Relaxed structures: Fm-3m Co2MnGa(110) on Fm-3m Co2MnAl(110)

1 cell of Co2MnGa(110) on 1 of Co2MnAl(110), with [1-10] along [1-10]; the film is strained by −0.2% and −0.2% in the plane and +0.3% along its normal. The learned potential PET-MAD placed the film on the substrate, for up to three pairs of terminations. DFT then relaxed up to 6 Å on each side of the interface, with the rest of the substrate held and the rest of the film rigid, and the same atoms of each slab alone.

The interface (6 Al, 24 Co, 6 Ga and 12 Mn atoms), relaxed in r2SCAN+rVV10:
48
Lattice="3.992 0 0 0 5.6456 0 0 0 35.84" pbc="T T F"
Al 1.996 0 6.91
Co 0 1.411 6.91
Mn 1.996 2.823 6.91
Co 0 4.234 6.91
Mn 0 0 8.906
Co 1.996 1.411 8.906
Al 0 2.823 8.906
Co 1.996 4.234 8.906
Al 1.996 0 10.903
Co 0 1.411 10.903
Mn 1.996 2.823 10.903
Co 0 4.234 10.903
Mn 3.989 0 12.9
Co 1.993 1.409 12.9
Al 3.989 2.823 12.899
Co 1.993 4.237 12.9
Al 1.99 0 14.894
Co 3.986 1.416 14.897
Mn 1.989 2.823 14.901
Co 3.986 4.231 14.897
Mn 3.975 0.001 16.892
Co 1.977 1.41 16.895
Al 3.974 2.823 16.891
Co 1.977 4.237 16.895
Ga 1.968 0.001 18.896
Co 3.965 1.417 18.895
Mn 1.966 2.824 18.893
Co 3.965 4.231 18.895
Mn 3.949 0.001 20.903
Co 1.951 1.412 20.903
Ga 3.947 2.824 20.899
Co 1.951 4.237 20.903
Ga 1.95 0.002 22.906
Co 3.945 1.417 22.905
Mn 1.95 2.824 22.906
Co 3.945 4.232 22.905
Mn 3.945 0.002 24.908
Co 1.949 1.413 24.908
Ga 3.945 2.825 24.908
Co 1.949 4.236 24.908
Ga 1.949 0.002 26.915
Co 3.945 1.413 26.915
Mn 1.949 2.825 26.915
Co 3.945 4.236 26.915
Mn 3.945 0.002 28.921
Co 1.949 1.413 28.921
Ga 3.945 2.825 28.921
Co 1.949 4.236 28.921

The slab of Fm-3m Co2MnAl(110) alone (6 Al, 12 Co and 6 Mn atoms), relaxed in r2SCAN+rVV10:
24
Lattice="3.992 0 0 0 5.6456 0 0 0 23.04" pbc="T T F"
Al 1.996 0 6.53
Co 0 1.411 6.53
Mn 1.996 2.823 6.53
Co 0 4.234 6.53
Mn 0 0 8.526
Co 1.996 1.411 8.526
Al 0 2.823 8.526
Co 1.996 4.234 8.526
Al 1.996 0 10.522
Co 0 1.411 10.522
Mn 1.996 2.823 10.522
Co 0 4.234 10.522
Mn 0 0 12.508
Co 1.996 1.403 12.521
Al 0 2.823 12.514
Co 1.996 4.242 12.521
Al 1.995 0 14.535
Co 3.991 1.404 14.503
Mn 1.995 2.823 14.548
Co 3.991 4.242 14.503
Mn 3.991 0 16.467
Al 3.991 2.823 16.451
Co 1.995 1.429 16.592
Co 1.995 4.217 16.593

The strained slab of Fm-3m Co2MnGa(110) alone (12 Co, 6 Ga and 6 Mn atoms), relaxed in r2SCAN+rVV10:
24
Lattice="3.992 0 0 0 5.6456 0 0 0 23.04" pbc="T T F"
Co 3.914 1.386 6.439
Co 3.914 4.27 6.439
Ga 1.918 0.005 6.535
Mn 1.918 2.828 6.549
Mn 3.914 0.005 8.496
Co 1.918 1.423 8.524
Ga 3.914 2.828 8.495
Co 1.918 4.234 8.525
Ga 1.918 0.005 10.523
Co 3.914 1.425 10.521
Mn 1.918 2.828 10.528
Co 3.914 4.231 10.521
Mn 3.914 0.005 12.523
Co 1.918 1.417 12.523
Ga 3.914 2.828 12.523
Co 1.918 4.239 12.523
Ga 1.918 0.005 14.53
Co 3.914 1.417 14.53
Mn 1.918 2.828 14.53
Co 3.914 4.239 14.53
Mn 3.914 0.005 16.537
Co 1.918 1.417 16.537
Ga 3.914 2.828 16.537
Co 1.918 4.239 16.537
